Relaxed structures: AuTlS2

Films of AuTlS2 with (100) faces were cut to different thicknesses. Each has the bulk's composition, and bare surfaces. Indices refer to the conventional cell of the ordered crystal (P4/mbm). The in-plane lattice was held at the bulk's, and all atoms relaxed.

AuTlS2 (P4/mbm), relaxed in vdW-DF3-opt2 (Quantum ESPRESSO):
{"group": "P4/mbm", "cell": {"a": 7.445, "c": 3.52}, "sites": [["Au", "2d", 0, 0.5, 0], ["S", "4h", 0.1523, 0.6523, 0.5], ["Tl", "2a", 0, 0, 0]]}

AuTlS2 (P4/mbm), relaxed in r2SCAN+SOC (our DFT code):
{"group": "P4/mbm", "cell": {"a": 7.581, "c": 3.491}, "sites": [["Au", "2d", 0, 0.5, 0], ["S", "4h", 0.1482, 0.6482, 0.5], ["Tl", "2a", 0, 0, 0]]}

The (100) surface of AuTlS2 (P4/mbm), 3.7 Å film, relaxed in HSE06 (our DFT code):
4
Lattice="7.6943 0 0 0 3.4942 0 0 0 15.2383" pbc="T T F"
S 6.358 1.747 6.791
Au 0 0 7.619
Tl 3.847 0 7.619
S 1.336 1.747 8.447

The (100) surface of AuTlS2 (P4/mbm), 3.7 Å film, relaxed in PBEsol (our DFT code):
4
Lattice="7.4131 0 0 0 3.4845 0 0 0 15.2383" pbc="T T F"
S 6.112 1.742 6.736
Au 0 0 7.619
Tl 3.707 0 7.619
S 1.301 1.742 8.502

The (100) surface of AuTlS2 (P4/mbm), 3.7 Å film, relaxed in r2SCAN (our DFT code):
4
Lattice="7.5935 0 0 0 3.5017 0 0 0 15.2383" pbc="T T F"
S 6.279 1.751 6.738
Au 0 0 7.619
Tl 3.797 0 7.619
S 1.314 1.751 8.5

The (100) surface of AuTlS2 (P4/mbm), 3.7 Å film, relaxed in vdW-DF3-opt2 (Quantum ESPRESSO):
4
Lattice="7.4451 0 0 0 3.5195 0 0 0 15.2383" pbc="T T F"
S 6.176 1.76 6.66
Au 0 0 7.619
Tl 3.723 0 7.619
S 1.269 1.76 8.579

The (100) surface of AuTlS2 (P4/mbm), 3.7 Å film, relaxed in r2SCAN+SOC (our DFT code):
4
Lattice="7.5814 0 0 0 3.4913 0 0 0 15.2383" pbc="T T F"
S 6.269 1.746 6.737
Au 0 0 7.619
Tl 3.791 0 7.619
S 1.312 1.746 8.501

The (100) surface of AuTlS2 (P4/mbm), 7.4 Å film, relaxed in HSE06 (our DFT code):
8
Lattice="7.6943 0 0 0 3.4942 0 0 0 18.9416" pbc="T T F"
S 6.434 1.747 6.482
Au 7.621 0 7.502
Tl 4.045 0 7.815
S 1.135 1.747 8.534
S 4.982 1.747 10.407
Tl 0.198 0 11.126
Au 3.774 0 11.439
S 2.587 1.747 12.459

The (100) surface of AuTlS2 (P4/mbm), 7.4 Å film, relaxed in PBEsol (our DFT code):
8
Lattice="7.4131 0 0 0 3.4845 0 0 0 18.9416" pbc="T T F"
S 6.17 1.742 6.527
Au 7.349 0 7.558
Tl 3.867 0 7.86
S 1.146 1.742 8.595
S 4.852 1.742 10.346
Tl 0.161 0 11.082
Au 3.643 0 11.384
S 2.464 1.742 12.415

The (100) surface of AuTlS2 (P4/mbm), 7.4 Å film, relaxed in r2SCAN (our DFT code):
8
Lattice="7.5935 0 0 0 3.5017 0 0 0 18.9416" pbc="T T F"
S 6.372 1.751 6.498
Au 7.527 0 7.568
Tl 3.952 0 7.776
S 1.132 1.751 8.635
S 4.928 1.751 10.307
Tl 0.156 0 11.165
Au 3.731 0 11.373
S 2.576 1.751 12.443

The (100) surface of AuTlS2 (P4/mbm), 7.4 Å film, relaxed in vdW-DF3-opt2 (Quantum ESPRESSO):
8
Lattice="7.4451 0 0 0 3.5195 0 0 0 18.9416" pbc="T T F"
S 6.267 1.76 6.506
Au 7.392 0 7.621
Tl 3.828 0 7.725
S 1.126 1.76 8.728
S 4.848 1.76 10.214
Tl 0.105 0 11.217
Au 3.669 0 11.32
S 2.545 1.76 12.435

The (100) surface of AuTlS2 (P4/mbm), 7.4 Å film, relaxed in r2SCAN+SOC (our DFT code):
8
Lattice="7.5814 0 0 0 3.4913 0 0 0 18.9416" pbc="T T F"
S 6.364 1.746 6.5
Au 7.513 0 7.575
Tl 3.95 0 7.771
S 1.126 1.746 8.644
S 4.916 1.746 10.298
Tl 0.16 0 11.17
Au 3.723 0 11.366
S 2.573 1.746 12.441

The (100) surface of AuTlS2 (P4/mbm), 11.1 Å film, relaxed in HSE06 (our DFT code):
12
Lattice="7.6943 0 0 0 3.4942 0 0 0 22.6449" pbc="T T F"
S 6.414 1.747 6.477
Au 7.584 0 7.526
Tl 3.952 0 7.59
S 1.081 1.747 8.567
S 4.958 1.747 10.203
Tl 0 0 11.322
Au 3.847 0 11.322
S 2.736 1.747 12.442
S 6.613 1.747 14.078
Au 0.111 0 15.119
Tl 3.742 0 15.055
S 1.281 1.747 16.168

The (100) surface of AuTlS2 (P4/mbm), 11.1 Å film, relaxed in PBEsol (our DFT code):
12
Lattice="7.4131 0 0 0 3.4845 0 0 0 22.6449" pbc="T T F"
S 6.164 1.742 6.589
Au 7.324 0 7.647
Tl 3.778 0 7.747
S 1.098 1.742 8.701
S 4.848 1.742 10.217
Tl 0 0 11.322
Au 3.707 0 11.322
S 2.565 1.742 12.428
S 6.315 1.742 13.944
Tl 3.635 0 14.898
Au 0.089 0 14.997
S 1.249 1.742 16.056

The (100) surface of AuTlS2 (P4/mbm), 11.1 Å film, relaxed in r2SCAN (our DFT code):
12
Lattice="7.5935 0 0 0 3.5017 0 0 0 22.6449" pbc="T T F"
S 6.349 1.751 6.514
Tl 3.873 0 7.629
Au 7.508 0 7.586
S 1.109 1.751 8.646
S 4.912 1.751 10.186
Tl 0 0 11.322
Au 3.797 0 11.322
S 2.682 1.751 12.459
S 6.484 1.751 13.999
Tl 3.72 0 15.016
Au 0.086 0 15.058
S 1.245 1.751 16.131

The (100) surface of AuTlS2 (P4/mbm), 11.1 Å film, relaxed in vdW-DF3-opt2 (Quantum ESPRESSO):
12
Lattice="7.4451 0 0 0 3.5195 0 0 0 22.6449" pbc="T T F"
S 6.253 1.76 6.54
Au 7.396 0 7.64
Tl 3.791 0 7.664
S 1.135 1.76 8.73
S 4.847 1.76 10.174
Tl 0 0 11.322
Au 3.723 0 11.322
S 2.599 1.76 12.471
S 6.31 1.76 13.915
Au 0.049 0 15.005
Tl 3.654 0 14.981
S 1.192 1.76 16.105

The (100) surface of AuTlS2 (P4/mbm), 11.1 Å film, relaxed in r2SCAN+SOC (our DFT code):
12
Lattice="7.5814 0 0 0 3.4913 0 0 0 22.6449" pbc="T T F"
S 6.34 1.746 6.512
Tl 3.878 0 7.628
Au 7.496 0 7.588
S 1.105 1.746 8.648
S 4.904 1.746 10.186
Tl 0 0 11.322
Au 3.791 0 11.322
S 2.677 1.746 12.459
S 6.476 1.746 13.997
Tl 3.703 0 15.017
Au 0.086 0 15.057
S 1.242 1.746 16.133

The (100) surface of AuTlS2 (P4/mbm), 14.8 Å film, relaxed in HSE06 (our DFT code):
16
Lattice="7.6943 0 0 0 3.4942 0 0 0 26.3482" pbc="T T F"
S 6.427 1.747 6.378
Au 7.603 0 7.418
Tl 3.989 0 7.571
S 1.105 1.747 8.455
S 4.973 1.747 10.167
Tl 0.084 0 11.145
Au 3.854 0 11.287
S 2.743 1.747 12.4
S 6.591 1.747 13.948
Au 0.007 0 15.061
Tl 3.931 0 15.203
S 1.126 1.747 16.181
S 4.952 1.747 17.893
Tl 0.142 0 18.778
Au 3.756 0 18.931
S 2.58 1.747 19.97

The (100) surface of AuTlS2 (P4/mbm), 14.8 Å film, relaxed in PBEsol (our DFT code):
16
Lattice="7.4131 0 0 0 3.4845 0 0 0 26.3482" pbc="T T F"
S 6.163 1.742 6.573
Au 7.333 0 7.618
Tl 3.805 0 7.785
S 1.117 1.742 8.662
S 4.85 1.742 10.256
Tl 0.073 0 11.244
Au 3.717 0 11.374
S 2.594 1.742 12.485
S 6.301 1.742 13.863
Au 0.01 0 14.975
Tl 3.779 0 15.104
S 1.144 1.742 16.092
S 4.824 1.742 17.686
Tl 0.099 0 18.563
Au 3.627 0 18.73
S 2.456 1.742 19.775

The (100) surface of AuTlS2 (P4/mbm), 14.8 Å film, relaxed in r2SCAN (our DFT code):
16
Lattice="7.5935 0 0 0 3.5017 0 0 0 26.3482" pbc="T T F"
S 6.362 1.751 6.448
Au 7.524 0 7.515
Tl 3.91 0 7.624
S 1.129 1.751 8.572
S 4.919 1.751 10.175
Tl 0.061 0 11.198
Au 3.792 0 11.308
S 2.677 1.751 12.435
S 6.474 1.751 13.913
Au 7.588 0 15.04
Tl 3.858 0 15.15
S 1.122 1.751 16.173
S 4.926 1.751 17.776
Tl 0.113 0 18.724
Au 3.728 0 18.833
S 2.565 1.751 19.9

The (100) surface of AuTlS2 (P4/mbm), 14.8 Å film, relaxed in vdW-DF3-opt2 (Quantum ESPRESSO):
16
Lattice="7.4451 0 0 0 3.5195 0 0 0 26.3482" pbc="T T F"
S 6.256 1.76 6.504
Au 7.401 0 7.602
Tl 3.804 0 7.665
S 1.14 1.76 8.693
S 4.843 1.76 10.181
Tl 0.034 0 11.256
Au 3.71 0 11.327
S 2.593 1.76 12.472
S 6.315 1.76 13.876
Au 7.432 0 15.021
Tl 3.756 0 15.092
S 1.12 1.76 16.167
S 4.862 1.76 17.655
Tl 0.081 0 18.684
Au 3.678 0 18.746
S 2.534 1.76 19.844

The (100) surface of AuTlS2 (P4/mbm), 14.8 Å film, relaxed in r2SCAN+SOC (our DFT code):
16
Lattice="7.5814 0 0 0 3.4913 0 0 0 26.3482" pbc="T T F"
S 6.353 1.746 6.447
Au 7.512 0 7.518
Tl 3.913 0 7.624
S 1.124 1.746 8.577
S 4.909 1.746 10.174
Tl 0.062 0 11.198
Au 3.783 0 11.305
S 2.671 1.746 12.433
S 6.461 1.746 13.915
Au 7.573 0 15.043
Tl 3.852 0 15.151
S 1.118 1.746 16.174
S 4.915 1.746 17.771
Tl 0.122 0 18.725
Au 3.721 0 18.83
S 2.562 1.746 19.901
